Relaxed point defects in In7Te10 (R32)

Each is one defect in a periodic cell, named by the atoms that it adds and removes. Nearby atoms may have rearranged, and its site needn't be the most stable one. Unless it was free, the lattice is the bulk crystal's, which may come from another functional.

Sb in place of one Te atom (In28SbTe39, charge -1), relaxed in r2SCAN+rVV10:
68
Lattice="-7.4991 -12.9888 0 -14.9981 0 0 0 -8.6592 -12.6777" pbc="T T T"
Te -10.492 -16.458 -12.654
Te -7.461 -13.004 -12.626
Sb -9.291 -8.792 -12.49
In -14.926 -19.983 -11.603
Te -12.037 -19.94 -11.455
In -17.254 -16.201 -11.46
Te -18.763 -18.615 -11.42
In -12.894 -15.888 -11.447
Te -14.186 -13.355 -11.425
In -15.045 -8.669 -11.282
In -6.301 -17.324 -11.123
In -11.769 -11.789 -11.132
In -4.381 -9.784 -11.12
Te -8.301 -19.12 -10.224
Te -16.824 -10.614 -10.213
Te -12.447 -9.197 -10.227
Te -6.273 -15.103 -9.507
Te -9.906 -12.941 -9.474
Te -6.238 -10.92 -9.446
Te -12.419 -16.739 -8.771
Te -16.77 -15.371 -8.776
Te -8.274 -6.841 -8.815
In -19.326 -16.197 -7.909
In -11.82 -14.124 -7.896
In -6.332 -8.649 -7.904
In -15.002 -17.351 -7.71
Te -14.226 -12.596 -7.582
In -12.89 -10.091 -7.557
Te -3.779 -7.355 -7.567
In -14.801 -6.131 -7.558
Te -11.959 -6.057 -7.568
In -17.301 -9.775 -7.541
Te -7.501 -12.981 -6.379
Te -17.967 -12.118 -6.276
Te -10.488 -9.516 -6.347
Te -14.997 -8.663 -6.291
Te -1.493 -4.335 -6.342
Te -19.467 -15.609 -5.119
In -7.305 -15.524 -5.139
Te -11.28 -14.295 -5.087
In -9.8 -11.875 -5.118
In -5.395 -11.557 -5.101
Te -6.751 -9.056 -5.093
In -7.522 -4.326 -4.942
In -13.838 -13.023 -4.77
In -4.348 -7.528 -4.777
In -11.85 -5.47 -4.769
Te -15.792 -14.824 -3.864
Te -9.297 -6.281 -3.864
Te -4.925 -4.909 -3.899
Te -13.798 -10.804 -3.151
Te -17.421 -8.656 -3.17
Te -13.788 -6.573 -3.167
Te -0.777 -2.537 -2.464
Te -19.897 -12.443 -2.438
Te -9.298 -11.056 -2.439
In -13.794 -4.35 -1.552
In -11.847 -11.903 -1.548
In -19.295 -9.828 -1.543
In -7.496 -13.005 -1.384
Te -6.702 -8.292 -1.252
Te -11.26 -3.04 -1.256
In -5.384 -5.764 -1.219
In -9.741 -5.445 -1.176
Te -4.537 -1.745 -1.22
In -7.428 -1.673 -1.093
Te -14.975 -8.649 -0.035
Te -17.971 -5.193 -0.02

Sb in place of one Te atom (In28SbTe39, charge +1), relaxed in r2SCAN+rVV10:
68
Lattice="-7.4991 -12.9888 0 -14.9981 0 0 0 -8.6592 -12.6777" pbc="T T T"
Te -7.49 -12.963 -12.596
Te -10.421 -16.379 -12.524
In -14.74 -19.775 -11.56
Te -11.898 -19.937 -11.43
Te -18.759 -18.61 -11.441
In -17.299 -16.17 -11.449
In -12.86 -15.794 -11.412
Te -14.266 -13.323 -11.406
In -15.058 -8.674 -11.264
In -6.316 -17.328 -11.115
In -11.87 -11.83 -11.069
In -4.365 -9.815 -11.108
Te -8.283 -19.132 -10.189
Te -16.821 -10.629 -10.173
Te -12.445 -9.204 -10.212
Te -6.417 -10.851 -9.608
Te -6.29 -15.107 -9.505
Te -9.969 -12.912 -9.406
Te -8.335 -6.942 -8.966
Te -12.455 -16.753 -8.76
Te -16.788 -15.376 -8.761
In -19.347 -16.196 -7.899
In -11.871 -14.143 -7.856
In -6.331 -8.672 -7.933
In -15.064 -17.429 -7.814
Te -14.279 -12.593 -7.558
In -12.956 -10.075 -7.551
Te -3.811 -7.353 -7.585
In -17.317 -9.765 -7.512
In -14.805 -6.126 -7.517
Te -11.969 -6.054 -7.547
Te -7.531 -12.97 -6.414
Te -18.034 -12.127 -6.306
Te -1.513 -4.345 -6.312
Te -15.038 -8.657 -6.244
Te -10.731 -9.471 -6.065
In -7.312 -15.517 -5.161
Te -19.482 -15.589 -5.112
In -9.805 -11.883 -5.143
In -5.441 -11.542 -5.119
Te -6.792 -9.041 -5.133
Te -11.309 -14.297 -5.046
In -7.523 -4.567 -5.043
In -13.919 -13.192 -4.812
In -4.363 -7.546 -4.792
In -11.87 -5.443 -4.755
Te -15.82 -15.043 -3.968
Te -4.942 -4.93 -3.916
Te -9.354 -6.346 -3.816
Te -17.443 -8.65 -3.162
Te -13.761 -6.542 -3.099
Te -14.113 -11.101 -2.841
Te -9.305 -11.002 -2.465
Te -0.771 -2.517 -2.485
Te -19.988 -12.387 -2.434
In -19.359 -9.77 -1.553
In -11.736 -11.959 -1.488
In -13.786 -4.287 -1.53
In -7.556 -12.992 -1.365
In -7.222 -1.879 -1.298
Te -6.755 -8.244 -1.237
In -5.392 -5.755 -1.218
In -9.795 -5.402 -1.172
Te -11.244 -2.961 -1.173
Te -4.365 -1.792 -1.228
Sb -16.004 -12.357 -1.093
Te -14.955 -8.514 -0.018
Te -2.99 -5.165 -0.02

Sb in place of one Te atom (In28SbTe39, atomic moments summing to 0.4 μB), loosely relaxed in r2SCAN+rVV10:
68
Lattice="-7.4991 -12.9888 0 -14.9981 0 0 0 -8.6592 -12.6777" pbc="T T T"
Te -10.483 -16.456 -12.638
Te -7.428 -13.056 -12.646
Sb -8.887 -9.081 -12.002
Te -11.923 -19.907 -11.459
In -14.794 -19.848 -11.508
In -17.273 -16.22 -11.456
Te -18.745 -18.654 -11.44
In -12.887 -15.888 -11.442
Te -14.247 -13.391 -11.44
In -15.113 -8.704 -11.285
In -6.291 -17.356 -11.13
In -11.857 -11.845 -11.109
In -4.375 -9.76 -11.134
Te -8.289 -19.142 -10.212
Te -16.874 -10.656 -10.177
Te -12.508 -9.234 -10.243
Te -6.575 -10.674 -9.699
Te -6.272 -15.123 -9.528
Te -9.933 -12.961 -9.498
Te -12.43 -16.73 -8.76
Te -16.81 -15.317 -8.794
Te -8.284 -6.707 -8.775
In -19.339 -16.208 -7.906
In -11.827 -14.119 -7.883
In -6.373 -8.572 -7.898
In -15.016 -17.221 -7.67
Te -14.241 -12.601 -7.569
In -12.911 -10.09 -7.553
Te -3.795 -7.359 -7.584
Te -11.956 -6.068 -7.566
In -17.306 -9.771 -7.506
In -14.794 -6.135 -7.546
Te -8.994 -17.322 -6.359
Te -7.499 -12.983 -6.412
Te -18.065 -12.151 -6.37
Te -10.501 -9.516 -6.362
Te -15.008 -8.666 -6.269
In -7.302 -15.525 -5.16
Te -19.464 -15.616 -5.116
Te -11.282 -14.292 -5.081
In -9.788 -11.877 -5.143
In -5.427 -11.559 -5.097
Te -6.779 -9.06 -5.109
In -7.535 -4.314 -4.9
In -13.826 -13.01 -4.767
In -4.371 -7.532 -4.792
In -11.848 -5.475 -4.771
Te -9.298 -6.285 -3.856
Te -4.923 -4.91 -3.912
Te -15.803 -14.787 -3.819
Te -17.448 -8.698 -3.205
Te -13.78 -6.573 -3.16
Te -13.876 -10.842 -3.078
Te -9.293 -11.035 -2.468
Te -0.776 -2.553 -2.488
Te -19.948 -12.443 -2.428
In -11.832 -11.882 -1.557
In -19.334 -9.823 -1.556
In -13.784 -4.341 -1.56
In -7.553 -13.019 -1.387
Te -6.723 -8.302 -1.259
In -5.351 -5.81 -1.242
In -9.757 -5.442 -1.174
Te -11.252 -3.025 -1.216
In -7.296 -1.777 -1.157
Te -4.428 -1.741 -1.232
Te -14.98 -8.646 -0.059
Te -17.934 -5.228 -0.071

As in place of one Te atom (AsIn28Te39, charge +1), relaxed in r2SCAN+rVV10:
68
Lattice="-7.4991 -12.9888 0 -14.9981 0 0 0 -8.6592 -12.6777" pbc="T T T"
Te -7.49 -12.92 -12.605
Te -10.416 -16.387 -12.529
In -14.707 -19.828 -11.618
In -17.291 -16.179 -11.453
Te -11.871 -19.952 -11.417
Te -18.753 -18.614 -11.443
In -12.858 -15.827 -11.409
Te -14.271 -13.357 -11.41
In -15.06 -8.677 -11.274
In -6.305 -17.326 -11.116
In -11.879 -11.854 -11.069
In -4.34 -9.832 -11.095
Te -8.27 -19.134 -10.189
Te -16.797 -10.636 -10.158
Te -12.446 -9.218 -10.233
Te -6.395 -10.866 -9.6
Te -6.277 -15.098 -9.515
Te -9.972 -12.953 -9.424
Te -8.317 -6.971 -9.017
Te -16.777 -15.38 -8.765
Te -12.465 -16.76 -8.744
In -19.341 -16.188 -7.902
In -6.315 -8.678 -7.937
In -15.08 -17.456 -7.824
In -11.878 -14.145 -7.846
In -12.934 -10.062 -7.561
Te -3.796 -7.355 -7.58
Te -11.956 -6.048 -7.551
Te -14.271 -12.579 -7.534
In -17.302 -9.765 -7.497
In -14.793 -6.123 -7.518
Te -7.515 -12.968 -6.42
Te -18.031 -12.131 -6.309
Te -1.504 -4.329 -6.339
Te -10.649 -9.462 -6.165
Te -15.015 -8.656 -6.24
In -7.306 -15.514 -5.166
In -9.79 -11.866 -5.161
Te -19.476 -15.593 -5.114
In -5.433 -11.543 -5.111
Te -6.782 -9.039 -5.136
Te -11.299 -14.276 -5.037
In -7.542 -4.564 -5.04
In -13.921 -13.191 -4.79
In -4.352 -7.541 -4.788
In -11.875 -5.449 -4.755
Te -15.824 -15.029 -3.934
Te -4.95 -4.922 -3.928
Te -9.362 -6.353 -3.81
Te -17.433 -8.654 -3.165
Te -13.792 -6.537 -3.12
Te -14.137 -11.171 -2.732
Te -9.28 -10.985 -2.482
Te -0.762 -2.511 -2.492
Te -19.959 -12.385 -2.428
In -19.352 -9.765 -1.552
In -11.68 -11.967 -1.474
In -13.79 -4.296 -1.531
In -7.537 -12.985 -1.377
In -7.184 -1.819 -1.293
Te -6.745 -8.228 -1.236
In -5.391 -5.729 -1.22
In -9.789 -5.401 -1.167
Te -11.253 -2.973 -1.171
Te -4.329 -1.801 -1.217
As -15.778 -12.398 -1.059
Te -14.955 -8.551 -0.024
Te -17.967 -5.176 -0.04

As in place of one Te atom (AsIn28Te39, atomic moments summing to 0.5 μB), loosely relaxed in r2SCAN+rVV10:
68
Lattice="-7.4991 -12.9888 0 -14.9981 0 0 0 -8.6592 -12.6777" pbc="T T T"
Te -10.434 -16.411 -12.575
Te -7.483 -12.944 -12.606
In -14.803 -19.946 -11.587
In -17.255 -16.204 -11.467
Te -11.942 -19.938 -11.44
Te -18.746 -18.628 -11.435
In -12.87 -15.864 -11.431
Te -14.255 -13.374 -11.426
In -15.044 -8.68 -11.289
In -6.285 -17.328 -11.121
In -11.863 -11.856 -11.096
In -4.338 -9.799 -11.117
Te -8.268 -19.133 -10.215
Te -16.798 -10.625 -10.173
Te -12.433 -9.224 -10.247
Te -6.356 -10.848 -9.571
Te -6.262 -15.103 -9.515
Te -9.953 -12.959 -9.458
Te -8.292 -6.915 -8.913
Te -12.434 -16.75 -8.757
Te -16.761 -15.382 -8.777
In -19.32 -16.191 -7.905
In -11.855 -14.135 -7.863
In -6.304 -8.657 -7.911
In -15.03 -17.406 -7.767
Te -14.248 -12.587 -7.56
In -12.902 -10.083 -7.568
Te -3.772 -7.351 -7.571
Te -11.942 -6.052 -7.56
In -17.275 -9.76 -7.508
In -14.782 -6.129 -7.545
Te -8.984 -17.319 -6.355
Te -7.507 -12.969 -6.402
Te -18.006 -12.123 -6.31
Te -10.553 -9.486 -6.274
Te -14.981 -8.653 -6.259
In -7.294 -15.518 -5.161
Te -19.459 -15.599 -5.115
Te -11.289 -14.281 -5.059
In -9.794 -11.868 -5.136
In -5.413 -11.546 -5.113
Te -6.756 -9.043 -5.11
In -7.519 -4.464 -4.984
In -13.874 -13.085 -4.772
In -4.332 -7.535 -4.776
In -11.85 -5.459 -4.763
Te -15.78 -14.949 -3.898
Te -4.919 -4.916 -3.91
Te -9.323 -6.332 -3.829
Te -17.416 -8.682 -3.172
Te -13.769 -6.556 -3.134
Te -14.046 -11.004 -2.944
Te -9.322 -11.004 -2.458
Te -0.775 -2.534 -2.492
Te -19.972 -12.406 -2.432
In -11.822 -11.91 -1.533
In -19.327 -9.795 -1.548
In -13.782 -4.315 -1.546
In -7.564 -12.993 -1.392
Te -6.718 -8.24 -1.24
In -5.383 -5.723 -1.21
In -9.772 -5.412 -1.174
Te -11.251 -2.989 -1.2
Te -4.423 -1.763 -1.221
In -7.302 -1.729 -1.169
As -16.164 -12.559 -0.72
Te -14.947 -8.625 -0.016
Te -17.958 -5.188 -0.023

As in place of one Te atom (AsIn56Te79, charge -1), relaxed in r2SCAN+rVV10:
136
Lattice="0 17.3184 6.3388 14.9981 -8.6592 6.3388 14.9981 8.6592 -6.3388" pbc="T T T"
In 15.016 8.648 -4.95
Te 13.221 6.72 -3.868
Te 17.598 8.103 -3.879
Te 14.231 11.173 -3.883
Te 20.071 4.335 -3.166
Te 8.735 6.431 -3.158
Te 16.213 15.197 -3.166
In 18.154 3.198 -1.568
In 18.171 14.13 -1.567
In 8.691 8.655 -1.549
Te 15.744 4.718 -1.237
In 17.098 7.215 -1.226
In 12.69 7.565 -1.199
Te 11.214 9.987 -1.239
In 15.212 11.2 -1.215
Te 18.048 11.282 -1.242
Te 7.517 4.273 -0.031
Te 22.504 4.329 -0.045
Te 12.001 5.211 0.022
Te 27.01 5.222 0.034
Te 4.49 7.77 0.009
Te 19.491 7.772 -0.004
Te 15.001 8.661 0.036
Te 13.526 12.997 -0.008
Te 15.005 17.327 -0.034
In 7.556 1.562 1.037
Te 10.446 1.714 1.238
Te 25.549 1.709 1.239
In 22.714 1.797 1.211
Te 3.742 2.989 1.244
Te 18.711 3.008 1.231
In 5.245 5.403 1.193
In 20.2 5.422 1.213
In 9.573 5.729 1.206
In 24.597 5.783 1.209
Te 8.257 8.257 1.242
Te 23.252 8.275 1.227
Te 18.047 14.699 1.239
In 15.21 14.789 1.212
Te 11.219 15.993 1.232
In 12.692 18.412 1.225
In 17.102 18.776 1.214
Te 15.769 21.279 1.24
In 14.986 -0.018 1.391
In 7.493 13.011 1.417
In 22.499 12.978 1.359
In 10.64 -1.116 1.536
In 18.191 22.814 1.545
In 25.66 -1.137 1.562
In 1.226 4.316 1.557
In 16.179 4.32 1.557
In 10.653 9.798 1.563
In 25.653 9.8 1.551
In 18.164 11.853 1.557
In 8.665 17.288 1.585
Te 13.201 -1.943 2.459
Te 17.564 -0.576 2.466
Te 14.203 2.505 2.459
Te 5.728 11.045 2.478
Te 20.718 11.049 2.467
Te 10.076 12.412 2.456
Te 25.064 12.411 2.467
Te 6.715 15.491 2.499
Te 21.723 15.499 2.451
Te 8.775 19.555 3.127
Te 8.766 -2.236 3.205
Te 16.224 6.54 3.173
Te 12.567 8.658 3.167
Te 27.556 8.658 3.166
Te 16.22 10.778 3.169
Te 6.703 1.818 3.825
Te 21.716 1.807 3.874
Te 10.068 4.911 3.885
Te 25.059 4.907 3.875
Te 5.728 6.267 3.869
Te 20.722 6.26 3.879
Te 14.199 14.804 3.875
Te 17.56 17.897 3.879
Te 13.209 19.253 3.887
In 8.66 0.029 4.75
In 18.199 -5.494 4.795
In 18.165 5.465 4.79
In 10.648 7.524 4.772
In 25.652 7.52 4.784
In 1.223 13.005 4.781
In 16.179 12.998 4.784
In 10.645 18.431 4.799
In 25.662 18.453 4.776
In 7.487 4.285 4.919
In 22.497 4.315 4.978
In 14.987 17.315 4.953
Te 15.771 -3.96 5.1
In 17.1 -1.457 5.132
In 12.689 -1.089 5.121
Te 11.212 1.328 5.096
In 15.203 2.528 5.123
Te 18.042 2.619 5.107
Te 23.252 9.045 5.112
Te 8.257 9.072 5.102
In 24.598 11.534 5.135
In 9.573 11.597 5.137
In 20.194 11.902 5.13
Te 3.736 14.333 5.093
Te 18.707 14.318 5.1
In 22.708 15.517 5.115
Te 10.445 15.603 5.097
Te 25.545 15.606 5.101
In 5.239 11.92 5.151
In 7.553 15.754 5.284
Te 13.526 4.331 6.334
Te 15.009 8.656 6.303
Te 11.997 12.114 6.326
Te 27.012 12.097 6.309
As 5.858 17.333 6.309
Te 21.034 17.322 6.327
Te 14.998 -0.006 6.379
Te 4.5 9.555 6.351
Te 19.495 9.553 6.356
Te 22.498 12.99 6.383
Te 7.508 13.05 6.372
In 12.698 9.76 7.539
Te 18.051 6.036 7.592
In 15.216 6.116 7.553
Te 11.22 7.339 7.568
In 17.098 10.107 7.571
Te 15.747 12.605 7.583
In 18.172 3.187 7.911
In 8.693 8.662 7.889
In 18.158 14.125 7.905
Te 16.212 2.121 9.509
Te 8.734 10.884 9.499
Te 20.075 12.988 9.502
Te 14.222 6.141 10.22
Te 17.597 9.22 10.221
Te 13.223 10.598 10.209
In 15.015 8.659 11.285

Cu in place of one In atom (CuIn27Te40), relaxed in r2SCAN+rVV10:
68
Lattice="-7.4991 -12.9888 0 -14.9981 0 0 0 -8.6592 -12.6777" pbc="T T T"
Te -7.378 -12.875 -12.588
Te -11.898 -19.866 -11.565
In -14.736 -19.81 -11.493
In -17.256 -16.201 -11.466
Te -10.306 -15.461 -11.484
Te -18.72 -18.63 -11.447
Te -14.412 -13.273 -11.406
In -15.196 -8.586 -11.392
In -4.355 -9.736 -11.17
In -6.253 -17.342 -11.103
In -13.084 -15.785 -11.085
In -12.027 -11.744 -11.105
Te -12.599 -9.114 -10.318
Te -8.278 -19.081 -10.168
Te -16.839 -10.558 -10.195
Te -6.258 -15.136 -9.484
Te -6.274 -10.851 -9.544
Te -10.321 -13.068 -9.301
Te -16.81 -15.419 -8.762
Te -8.266 -6.919 -8.843
Te -12.533 -16.662 -8.513
In -19.333 -16.256 -7.868
In -6.225 -8.645 -7.92
Cu -12.097 -14.235 -7.818
In -15.093 -17.413 -7.654
Te -14.297 -12.773 -7.683
In -13.085 -10.274 -7.74
Te -3.71 -7.327 -7.554
Te -10.264 -10.564 -7.508
In -17.244 -9.758 -7.491
In -14.723 -6.175 -7.516
Te -11.879 -6.121 -7.476
Te -7.373 -13.076 -6.419
Te -17.923 -12.112 -6.257
Te -1.44 -4.407 -6.309
Te -14.89 -8.705 -6.247
Te -11.359 -14.467 -5.279
In -9.801 -12.202 -5.246
Te -19.408 -15.632 -5.076
In -7.244 -15.589 -5.141
In -5.361 -11.543 -5.13
Te -6.751 -9.06 -5.141
In -13.791 -13.081 -4.928
In -7.645 -4.446 -4.869
In -4.354 -7.513 -4.775
In -11.853 -5.463 -4.686
Te -15.791 -14.844 -3.872
Te -4.985 -4.91 -3.911
Te -9.382 -6.357 -3.592
Te -13.78 -10.831 -3.309
Te -17.429 -8.647 -3.168
Te -13.77 -6.565 -3.06
Te -9.372 -10.964 -2.724
Te -0.802 -2.501 -2.513
Te -19.99 -12.389 -2.434
In -11.85 -11.879 -1.674
In -19.336 -9.786 -1.56
In -7.635 -12.898 -1.502
In -13.85 -4.303 -1.503
In -7.224 -1.723 -1.261
Te -4.385 -1.709 -1.279
Te -6.742 -8.255 -1.208
In -5.384 -5.755 -1.228
Te -11.344 -2.893 -1.18
In -9.759 -5.215 -1.038
Te -16.427 -12.907 -0.079
Te -17.96 -5.201 -0.051
Te -14.89 -8.582 -0.023

Cu in place of one In atom (CuIn27Te40, charge -2), loosely relaxed in r2SCAN+rVV10:
68
Lattice="-7.4991 -12.9888 0 -14.9981 0 0 0 -8.6592 -12.6777" pbc="T T T"
Te -7.503 -12.983 -12.601
Te -11.951 -19.931 -11.478
In -14.787 -19.825 -11.505
In -17.253 -16.189 -11.451
Te -18.764 -18.607 -11.437
Te -14.269 -13.357 -11.445
In -12.855 -15.836 -11.272
In -15.006 -8.718 -11.29
In -6.318 -17.333 -11.123
In -4.36 -9.794 -11.129
In -11.779 -11.933 -11.019
Te -12.422 -9.253 -10.254
Te -8.273 -19.168 -10.226
Te -16.819 -10.621 -10.188
Te -6.311 -15.126 -9.495
Te -6.322 -10.87 -9.525
Te -10.071 -13.158 -9.354
Te -16.776 -15.365 -8.77
Te -8.267 -6.84 -8.832
Te -12.371 -16.488 -8.619
In -19.326 -16.197 -7.916
In -6.297 -8.648 -7.916
In -14.895 -17.311 -7.784
Cu -11.918 -14.046 -7.816
Te -14.16 -12.648 -7.636
In -12.867 -10.191 -7.585
Te -3.762 -7.344 -7.578
Te -11.943 -6.051 -7.566
In -17.246 -9.761 -7.512
In -14.786 -6.146 -7.542
Te -8.986 -17.309 -6.398
Te -7.512 -12.946 -6.428
Te -17.96 -12.102 -6.264
Te -10.518 -9.487 -6.318
Te -14.948 -8.669 -6.292
In -7.33 -15.486 -5.19
Te -11.298 -14.298 -5.228
In -9.885 -11.918 -5.193
Te -19.484 -15.594 -5.127
In -5.413 -11.56 -5.137
Te -6.75 -9.039 -5.116
In -7.553 -4.345 -5.004
In -13.778 -13.016 -4.868
In -4.353 -7.505 -4.787
In -11.854 -5.449 -4.767
Te -15.779 -14.813 -3.892
Te -4.949 -4.888 -3.912
Te -9.312 -6.268 -3.839
Te -13.817 -10.827 -3.164
Te -17.435 -8.64 -3.165
Te -13.808 -6.534 -3.182
Te -9.284 -11.046 -2.492
Te -0.785 -2.533 -2.512
Te -19.955 -12.408 -2.441
In -11.828 -11.872 -1.6
In -19.341 -9.79 -1.558
In -13.806 -4.327 -1.536
In -7.549 -13.009 -1.396
Te -6.741 -8.256 -1.245
In -5.411 -5.733 -1.229
In -9.817 -5.428 -1.153
Te -11.285 -3.014 -1.196
In -7.296 -1.804 -1.235
Te -4.453 -1.731 -1.246
Te -16.471 -12.987 -0.006
Te -14.941 -8.599 -0.004
Te -10.577 -7.812 -0.039
Te -2.993 -5.191 -0.026

Cu in place of one In atom (CuIn27Te40, charge +2), loosely relaxed in r2SCAN+rVV10:
68
Lattice="-7.4991 -12.9888 0 -14.9981 0 0 0 -8.6592 -12.6777" pbc="T T T"
Te -7.278 -12.915 -12.573
Te -8.885 -8.696 -12.646
In -17.213 -16.5 -11.556
Te -10.236 -15.541 -11.618
In -14.646 -19.912 -11.487
Te -11.817 -19.906 -11.512
Te -14.398 -13.309 -11.47
Te -18.814 -18.81 -11.43
In -12.991 -15.772 -11.351
In -15.216 -8.67 -11.263
In -6.326 -17.393 -11.072
In -12.109 -11.629 -11.112
In -4.314 -9.753 -11.089
Te -12.681 -9.133 -10.158
Te -8.311 -19.128 -10.093
Te -16.875 -10.645 -9.997
Te -6.162 -15.078 -9.627
Te -6.246 -10.883 -9.485
Te -10.16 -12.775 -9.328
Te -16.85 -15.319 -9.028
Te -8.258 -6.889 -8.87
Te -12.566 -16.825 -8.737
In -19.318 -16.248 -7.948
In -6.239 -8.641 -7.924
In -15.205 -17.311 -7.771
In -12.147 -14.214 -7.84
Cu -13.061 -10.279 -7.834
Te -14.349 -12.524 -7.611
Te -10.493 -10.511 -7.518
Te -3.743 -7.242 -7.542
In -14.655 -6.235 -7.46
Te -11.797 -6.072 -7.524
In -17.027 -9.504 -7.408
Te -7.29 -13.057 -6.464
Te -8.864 -17.331 -6.398
Te -14.558 -8.791 -6.342
In -9.739 -12.103 -5.333
In -7.169 -15.583 -5.151
Te -19.329 -15.548 -5.17
Te -17.761 -11.096 -5.169
Te -6.934 -8.975 -5.153
Te -11.331 -14.416 -5.12
In -5.555 -11.458 -4.962
In -7.75 -4.27 -4.977
In -13.808 -12.926 -4.886
In -4.595 -7.392 -4.868
In -11.811 -5.395 -4.752
Te -5.104 -4.812 -3.977
Te -15.774 -14.729 -3.829
Te -9.338 -6.258 -3.664
Te -13.785 -10.762 -3.195
Te -17.667 -8.67 -3.16
Te -13.732 -6.517 -3.139
Te -9.408 -11.001 -2.74
Te -0.777 -2.565 -2.54
Te -20.15 -12.521 -2.363
In -11.856 -11.905 -1.625
In -13.736 -4.274 -1.554
In -19.589 -9.961 -1.459
In -7.822 -12.985 -1.382
In -5.559 -5.881 -1.383
Te -6.917 -8.371 -1.196
Te -17.758 -6.255 -1.163
Te -11.261 -2.861 -1.163
In -7.146 -1.746 -1.238
Te -4.31 -1.748 -1.201
In -9.713 -5.198 -1.07
Te -14.801 -8.723 -0.102

Cu in place of one In atom (CuIn27Te40, charge -1, atomic moments summing to 0.6 μB), relaxed in r2SCAN+rVV10:
68
Lattice="-7.4991 -12.9888 0 -14.9981 0 0 0 -8.6592 -12.6777" pbc="T T T"
Te -7.471 -12.972 -12.605
Te -8.973 -8.663 -12.642
Te -10.435 -16.365 -12.523
Te -11.946 -19.925 -11.467
In -14.781 -19.829 -11.478
Te -18.765 -18.644 -11.42
In -17.301 -16.209 -11.44
In -12.909 -15.843 -11.432
Te -14.249 -13.346 -11.398
In -15.052 -8.646 -11.307
In -6.312 -17.35 -11.09
In -4.345 -9.789 -11.1
In -11.909 -11.692 -11.045
Te -8.295 -19.124 -10.173
Te -16.813 -10.594 -10.201
Te -12.588 -9.188 -10.101
Te -6.229 -15.101 -9.522
Te -6.325 -10.858 -9.524
Te -9.974 -12.81 -9.383
Te -12.409 -16.717 -8.77
Te -16.791 -15.343 -8.781
Te -8.24 -6.827 -8.796
In -19.324 -16.239 -7.891
In -11.938 -14.071 -7.861
In -6.265 -8.651 -7.899
In -14.995 -17.283 -7.719
Cu -13.027 -10.169 -7.688
Te -14.23 -12.48 -7.608
In -17.151 -9.749 -7.479
Te -3.731 -7.366 -7.547
In -14.776 -6.258 -7.49
Te -11.918 -6.083 -7.534
Te -10.569 -10.051 -7.054
Te -7.467 -13.029 -6.379
Te -14.769 -8.809 -6.359
Te -1.451 -4.378 -6.352
Te -17.99 -12.123 -6.348
In -9.819 -11.93 -5.2
Te -19.446 -15.6 -5.103
In -7.286 -15.562 -5.138
Te -11.33 -14.336 -5.072
In -5.384 -11.559 -5.131
Te -6.763 -9.069 -5.117
In -13.834 -12.922 -4.868
In -7.528 -4.313 -4.937
In -4.356 -7.544 -4.772
In -11.851 -5.445 -4.756
Te -15.771 -14.777 -3.861
Te -4.94 -4.923 -3.888
Te -9.3 -6.265 -3.835
Te -13.787 -10.757 -3.163
Te -17.422 -8.689 -3.189
Te -13.792 -6.524 -3.14
Te -9.349 -10.968 -2.561
Te -0.77 -2.509 -2.474
Te -19.964 -12.406 -2.44
In -11.849 -11.867 -1.581
In -19.317 -9.804 -1.545
In -13.791 -4.302 -1.517
In -7.58 -12.927 -1.415
Te -6.726 -8.278 -1.222
In -5.39 -5.769 -1.203
In -9.784 -5.391 -1.168
Te -11.268 -2.985 -1.176
In -7.278 -1.778 -1.209
Te -4.439 -1.72 -1.222
Te -17.957 -5.208 -0.051
Te -14.987 -8.624 -0.038

Cu in place of one In atom (CuIn27Te40, charge +1, atomic moments summing to 0.7 μB), relaxed in r2SCAN+rVV10:
68
Lattice="-7.4991 -12.9888 0 -14.9981 0 0 0 -8.6592 -12.6777" pbc="T T T"
Te -7.363 -12.883 -12.608
Te -10.261 -15.515 -11.584
Te -11.902 -19.874 -11.525
In -14.742 -19.835 -11.495
Te -18.708 -18.632 -11.434
In -17.271 -16.192 -11.45
Te -14.382 -13.29 -11.396
In -13.024 -15.791 -11.3
In -15.121 -8.557 -11.345
In -6.246 -17.335 -11.1
In -12.091 -11.627 -11.105
In -4.339 -9.743 -11.147
Te -8.279 -19.052 -10.166
Te -16.809 -10.552 -10.237
Te -12.59 -9.07 -10.161
Te -6.282 -10.851 -9.552
Te -6.177 -15.076 -9.545
Te -10.155 -12.898 -9.393
Te -16.775 -15.369 -8.767
Te -8.264 -6.945 -8.838
Te -12.565 -16.873 -8.697
In -19.32 -16.223 -7.871
Cu -13.037 -10.254 -7.895
In -6.207 -8.658 -7.912
In -12.116 -14.272 -7.802
In -15.171 -17.43 -7.647
Te -14.272 -12.505 -7.572
Te -10.473 -10.599 -7.571
Te -3.685 -7.349 -7.558
In -17.19 -9.762 -7.514
In -14.727 -6.256 -7.505
Te -11.873 -6.075 -7.494
Te -14.709 -8.883 -6.495
Te -7.39 -13.08 -6.428
Te -18.011 -12.14 -6.395
Te -1.422 -4.452 -6.279
In -9.773 -12.112 -5.282
Te -19.414 -15.604 -5.079
In -7.252 -15.598 -5.128
Te -11.367 -14.424 -5.068
In -5.374 -11.537 -5.13
Te -6.748 -9.055 -5.136
In -7.593 -4.419 -4.864
In -13.861 -12.966 -4.814
In -4.326 -7.538 -4.788
In -11.843 -5.44 -4.711
Te -15.799 -14.829 -3.872
Te -4.958 -4.932 -3.915
Te -9.358 -6.323 -3.638
Te -13.837 -10.764 -3.178
Te -17.38 -8.677 -3.214
Te -13.74 -6.566 -3.07
Te -9.381 -10.959 -2.72
Te -19.952 -12.376 -2.453
Te -0.784 -2.475 -2.483
In -11.851 -11.856 -1.633
In -19.281 -9.781 -1.559
In -7.587 -12.869 -1.474
In -13.833 -4.296 -1.521
Te -4.402 -1.693 -1.262
Te -6.705 -8.275 -1.221
In -5.365 -5.774 -1.226
Te -11.338 -2.878 -1.171
In -7.237 -1.715 -1.247
In -9.742 -5.202 -1.084
Te -17.894 -5.233 -0.145
Te -16.458 -12.935 -0.044
Te -14.923 -8.61 -0.048
